Relaxed surfaces of Hg2SSe (P-4m2)

Miller indices refer to the conventional cell with roughly a = 4.3 Å, c = 6.0 Å. A slab's termination, or an adsorbate's site, needn't be the most stable one. Unless it was free, the lattice is the bulk crystal's, which may come from another functional.

A (110) slab (10 Hg, 5 S and 5 Se atoms), relaxed in r2SCAN+rVV10:
20
Lattice="6.0168 0 0 0 6.024 0 0 0 29.1821" pbc="T T F"
Hg 4.465 4.508 8.342
Se 0.205 2.803 8.4
S 2.841 0.147 8.593
Hg 4.569 1.472 10.055
Hg 1.442 4.54 10.074
Se 3.048 3.029 11.589
S 5.952 5.957 11.599
Hg 1.511 1.374 12.941
Hg 4.503 4.535 13.242
S 2.956 0 14.591
Se 0.134 3.012 14.591
Hg 4.503 1.489 15.94
Hg 1.511 4.65 16.241
S 5.952 0.067 17.584
Se 3.048 2.995 17.593
Hg 1.442 1.484 19.108
Hg 4.569 4.552 19.127
S 2.841 5.877 20.589
Hg 4.465 1.516 20.84
Se 0.205 3.221 20.782

A (102) slab (12 Hg, 6 S and 6 Se atoms), relaxed in r2SCAN+rVV10 with the first 8 atoms held:
24
Lattice="4.2545 0 0 0 10.4256 0 0 0 27.6607" pbc="T T F"
Hg 0 0.917 12.047
S 0 3.481 11.987
Hg 2.127 4.308 13.155
Se 2.127 6.957 13.216
S 0 0.008 14.445
Hg 0 7.871 14.506
Hg 2.127 0.835 15.613
Se 2.127 3.485 15.674
S 4.248 0.187 6.839
Hg 2.118 1.283 7.862
Se 2.128 3.856 8.033
Hg 4.246 8.718 8.176
Hg 0.001 3.956 9.515
S 4.244 6.943 9.695
Se 2.124 0.211 10.585
Hg 2.113 8.016 10.82
Hg 0.003 4.604 16.837
S 0.005 7.11 16.952
Se 1.632 10.421 18.121
Hg 2.259 7.781 18.381
Hg 3.345 1.642 18.804
S 0.534 3.478 19.264
Hg 3.523 5.289 20.221
Se 1.73 6.898 20.756

A (001) slab (12 Hg, 6 S and 6 Se atoms), relaxed in r2SCAN+rVV10 with the first 14 atoms held:
24
Lattice="6.0168 0 0 0 6.0168 0 0 0 32.2119" pbc="T T F"
Se 3.008 0 11.513
Se 0 3.008 11.513
Hg 4.513 1.504 13.094
Hg 1.504 4.513 13.094
S 0 0 14.525
S 3.008 3.008 14.525
Hg 1.504 1.504 15.957
Hg 4.513 4.513 15.957
Se 3.008 0 17.537
Se 0 3.008 17.537
Hg 4.513 1.504 19.118
Hg 1.504 4.513 19.118
S 0 0 20.549
S 3.008 3.008 20.549
Hg 4.513 1.504 8.255
S 2.869 3.148 8.408
S 0.14 5.877 8.408
Hg 1.504 1.504 9.91
Hg 4.513 4.513 9.91
Hg 1.504 1.504 22.006
Hg 4.513 4.513 22.006
Se 3.233 0.225 23.643
Se 5.792 2.784 23.643
Hg 1.504 4.513 23.802

A (100) slab (8 Hg, 4 S and 4 Se atoms), relaxed in r2SCAN+rVV10 with the first 8 atoms held:
16
Lattice="4.2545 0 0 0 6.024 0 0 0 29.0309" pbc="T T F"
S 0 0 11.325
Hg 2.127 1.431 11.325
Se 2.127 3.012 13.452
Hg 0 4.593 13.452
S 0 0 15.579
Hg 2.127 1.431 15.579
Se 2.127 3.012 17.706
Hg 0 4.593 17.706
S 0 5.979 6.944
Hg 2.127 1.071 7.554
Hg 0 4.665 9.111
Se 2.127 3.069 9.227
S 0 0.115 19.755
Hg 2.127 1.589 20.005
Hg 0 4.236 21.354
Se 2.127 3.006 22.205

A (112) slab (14 Hg, 7 S and 7 Se atoms), relaxed in r2SCAN+rVV10:
28
Lattice="6.0168 0 0 0 8.5141 0 0 0 27.0166" pbc="T T F"
Se 3.068 2.216 6.876
S 2.906 6.288 6.992
Hg 1.975 8.507 7.594
Hg 1.707 4.21 7.805
Hg 4.531 6.335 8.874
Hg 4.36 2.193 9.18
Se 5.943 0.029 9.254
S 5.894 4.259 9.438
S 2.872 2.103 11.314
Se 3.104 6.425 11.313
Hg 1.573 4.323 11.52
Hg 1.419 8.424 11.473
Hg 4.373 2.056 13.34
S 5.929 0.01 13.508
Se 5.884 4.267 13.508
Hg 4.373 6.478 13.676
Hg 1.419 0.11 15.544
Hg 1.573 4.211 15.497
Se 3.104 2.11 15.704
S 2.872 6.431 15.703
S 5.894 4.276 17.578
Hg 4.36 6.341 17.836
Se 5.943 8.505 17.763
Hg 4.531 2.199 18.143
Hg 1.707 4.324 19.212
Hg 1.975 0.027 19.423
S 2.906 2.246 20.024
Se 3.068 6.319 20.141

A (212) slab (28 Hg, 14 S and 14 Se atoms), relaxed in r2SCAN+rVV10 with the first 20 atoms held:
56
Lattice="9.5134 0 0 3.8054 14.2505 0 0 0 25.4401" pbc="T T F"
Se 6.659 7.119 11.131
Se 8.562 14.244 11.131
Hg 8.562 5.275 11.171
Hg 10.465 12.4 11.171
Hg 5.708 2.346 11.896
S 3.805 4.065 11.936
Hg 7.611 9.472 11.896
S 5.708 11.19 11.936
Se 0.951 1.01 12.74
Se 2.854 8.135 12.74
Hg 4.757 6.291 12.78
Hg 6.659 13.416 12.78
Hg 1.903 3.363 13.504
S 9.513 5.081 13.544
Hg 3.805 10.488 13.504
S 11.416 12.206 13.544
Se 6.659 2.026 14.349
Se 8.562 9.152 14.349
Hg 8.562 0.182 14.388
Hg 10.465 7.307 14.388
S 5.566 1.187 7.062
Se 4.527 5.032 7.618
Se 6.575 12.26 7.649
Hg 10.981 14.181 8.146
S 1.817 2.124 8.494
Hg 6.142 3.339 8.518
S 3.736 9.108 8.578
Hg 3.623 0.422 8.66
Hg 8.297 11.071 8.871
Hg 5.127 7.07 9.008
Se 10.242 6.022 9.275
Hg 4.996 11.023 9.448
Hg 2.688 4.279 9.564
Se 12.559 13.086 9.663
Hg 11.609 7.992 10.147
Hg 9.807 1.306 10.205
S 7.683 2.957 10.376
S 9.691 10.047 10.453
S 7.979 13.509 15.021
S 5.692 5.957 15.173
Hg 9.578 11.446 15.224
Hg 7.858 4.14 15.361
Hg 6.201 8.33 15.361
Se 4.993 10.519 15.965
Se 2.698 3.004 16.08
Hg 5.907 13.611 16.107
Hg 3.377 5.501 16.171
Hg 4.933 1.886 16.525
Hg 2.853 9.401 16.739
S 11.277 7.217 16.838
S 13.225 13.978 16.878
Hg 9.15 2.072 17.449
Se 8.889 4.494 17.664
Se 10.185 10.774 17.702
Hg 10.329 13.205 17.999
S 6.381 1.248 18.371

A (111) slab (32 Hg, 16 S and 16 Se atoms), relaxed in r2SCAN+rVV10:
64
Lattice="6.0168 0 0 0 13.4668 0 0 0 35.6715" pbc="T T F"
Se 5.714 1.594 7.037
Hg 5.769 12.741 7.766
S 3.223 3.981 8.248
S 0.29 10.516 8.431
Hg 1.759 1.882 8.502
Hg 1.499 5.442 8.826
Se 3.194 13.358 9.534
Se 5.696 6.856 9.683
Hg 4.488 9.889 9.769
Hg 4.555 4.39 10.399
Hg 1.5 11.814 10.683
S 0.156 2.585 10.996
S 2.791 9.492 11.346
Hg 4.336 0.954 11.643
Hg 1.264 7.253 11.736
Se 3.005 5.38 12.395
Se 5.739 12.153 12.509
Hg 1.346 3.38 13.061
Hg 4.47 9.893 13.338
S 2.979 1.436 13.754
S 0.029 8.025 13.857
Hg 1.449 12.975 14.298
Hg 4.399 6.137 14.515
Se 5.911 4.038 15.147
Se 2.897 10.878 15.189
Hg 4.49 1.849 15.793
Hg 1.467 8.776 15.89
S 0.006 13.424 16.446
S 2.986 6.801 16.522
Hg 1.479 4.843 17.089
Hg 4.458 11.542 17.222
Se 2.923 2.707 17.769
Se 5.932 9.441 17.902
Hg 1.45 0.606 18.45
Hg 4.488 7.305 18.583
S 5.995 5.347 19.15
S 3.014 12.191 19.225
Hg 4.476 3.373 19.782
Hg 1.481 10.299 19.879
Se 5.906 1.27 20.482
Se 2.902 8.11 20.524
Hg 1.39 6.012 21.156
Hg 4.457 12.64 21.374
S 3.038 4.124 21.814
S 5.987 10.712 21.917
Hg 1.462 2.255 22.333
Hg 4.354 8.768 22.611
Se 2.731 13.462 23.163
Se 6.013 6.768 23.277
Hg 4.272 4.895 23.935
Hg 1.327 11.194 24.029
S 5.8 2.656 24.325
S 3.164 9.563 24.676
Hg 4.509 0.334 24.989
Hg 1.547 7.758 25.272
Hg 1.48 2.259 25.903
Se 2.688 5.292 25.989
Se 0.185 12.257 26.138
Hg 4.507 6.706 26.845
S 3.298 1.632 27.24
Hg 4.768 10.266 27.17
S 0.215 8.168 27.424
Hg 2.761 12.874 27.906
Se 2.706 10.554 28.635

A (113) slab (28 Hg, 14 S and 14 Se atoms), relaxed in r2SCAN+rVV10 with the first 18 atoms held:
56
Lattice="11.2603 0 0 -3.215 11.5962 0 0 0 25.831" pbc="T T F"
Se 8.853 5.576 11.245
Se 7.245 11.374 11.245
Hg 0.849 1.796 11.725
Hg -0.758 7.595 11.725
S 3.223 0.893 12.08
S 1.615 6.692 12.08
Hg 4.792 2.89 12.436
Hg 3.185 8.688 12.436
Se 7.245 2.009 12.915
Se 5.638 7.807 12.915
Hg 8.895 4.027 13.395
Hg 7.287 9.825 13.395
S 0.008 3.124 13.751
S -1.6 8.922 13.751
Hg 1.577 5.12 14.106
Hg -0.03 10.918 14.106
Se 4.03 4.239 14.586
Se 2.423 10.037 14.586
S 10.795 0.529 7.256
Hg 1.809 0.913 7.659
Se 4.291 0.961 7.728
Se 2.45 6.777 7.675
Hg 7.243 10.087 8.385
S 6.368 7.857 8.514
Hg 0.53 8.038 8.517
S 7.846 2.113 8.622
Hg 4.001 8.52 8.881
Hg 5.551 2.912 9.058
Se 0.849 3.23 9.46
Hg 9.562 3.584 9.568
Se -1.179 9.341 9.692
Hg 2.242 5.322 10.008
Hg 0.774 11.229 10.003
S 3.169 10.272 10.398
S 4.718 4.657 10.527
Hg 8.089 0.664 10.72
Hg 6.512 6.635 10.723
Hg 7.142 0.457 15.117
S 8.024 5.591 15.25
Hg 5.343 6.449 15.17
S 6.443 11.265 15.395
Hg -1.45 7.373 15.752
Hg 0.023 1.686 15.897
Se 1.142 6.805 16.196
Hg 4.28 2.113 16.262
Se 2.304 0.502 16.354
Hg 7.923 3.657 16.689
Hg 7.101 9.515 16.916
S 6.52 1.777 17.232
Hg 0.153 4.845 17.305
S 5.236 7.644 17.325
Hg 3.319 9.027 17.515
Se 10.209 2.861 18.049
Se 8.926 8.28 18.177
Hg -0.232 9.612 18.155
S 1.862 10.568 18.53
